Relaxed structures: Ba4Ir2O9

In Ba4Ir2O9, a fraction x of the Ba atoms was replaced by Sr. Every composition used one cell of 15 atoms with 4 of these sites, and the atoms and the lattice relaxed.

Ba4Ir2O9 (P-3m1), spin-polarized, relaxed in PBEsol (VASP):
{"group": "P-3m1", "cell": {"a": 5.804, "c": 8.034}, "sites": [["Ba", "1a", 0, 0, 0], ["Ba", "1b", 0, 0, 0.5], ["Ba", "2d", "1/3", "2/3", 0.2714], ["Ir", "2d", "1/3", "2/3", 0.8545], ["O", "3e", 0, 0.5, 0], ["O", "6i", 0.1772, 0.3543, 0.7195]]}

Ba3SrIr2O9 (P-3m1), spin-polarized, unstable to distortion according to a learned potential, relaxed in PBEsol (VASP):
{"group": "P-3m1", "cell": {"a": 5.757, "c": 8.071}, "sites": [["Ba", "1b", 0, 0, 0.5], ["Ba", "2d", "1/3", "2/3", 0.2679], ["Ir", "2d", "1/3", "2/3", 0.8559], ["O", "3e", 0, 0.5, 0], ["O", "6i", 0.1744, 0.3488, 0.7244], ["Sr", "1a", 0, 0, 0]]}

Ba2Sr2Ir2O9 (P-3m1), spin-polarized, unstable to distortion according to a learned potential, relaxed in PBEsol (VASP):
{"group": "P-3m1", "cell": {"a": 5.701, "c": 8.276}, "sites": [["Ba", "1a", 0, 0, 0], ["Ba", "1b", 0, 0, 0.5], ["Ir", "2d", "1/3", "2/3", 0.8534], ["O", "3e", 0, 0.5, 0], ["O", "6i", 0.174, 0.348, 0.7247], ["Sr", "2d", "1/3", "2/3", 0.241]]}

BaSr3Ir2O9 (P-3m1), spin-polarized, unstable to distortion according to a learned potential, relaxed in PBEsol (VASP):
{"group": "P-3m1", "cell": {"a": 5.645, "c": 8.308}, "sites": [["Ba", "1b", 0, 0, 0.5], ["Ir", "2d", "1/3", "2/3", 0.8547], ["O", "3e", 0, 0.5, 0], ["O", "6i", 0.1713, 0.3427, 0.7287], ["Sr", "1a", 0, 0, 0], ["Sr", "2d", "1/3", "2/3", 0.2393]]}

Sr4Ir2O9 (P-3m1), spin-polarized, unstable to distortion according to a learned potential, relaxed in PBEsol (VASP):
{"group": "P-3m1", "cell": {"a": 5.664, "c": 7.762}, "sites": [["Ir", "2d", "1/3", "2/3", 0.848], ["O", "3e", 0, 0.5, 0], ["O", "6i", 0.1723, 0.3447, 0.7123], ["Sr", "1a", 0, 0, 0], ["Sr", "1b", 0, 0, 0.5], ["Sr", "2d", "1/3", "2/3", 0.2656]]}
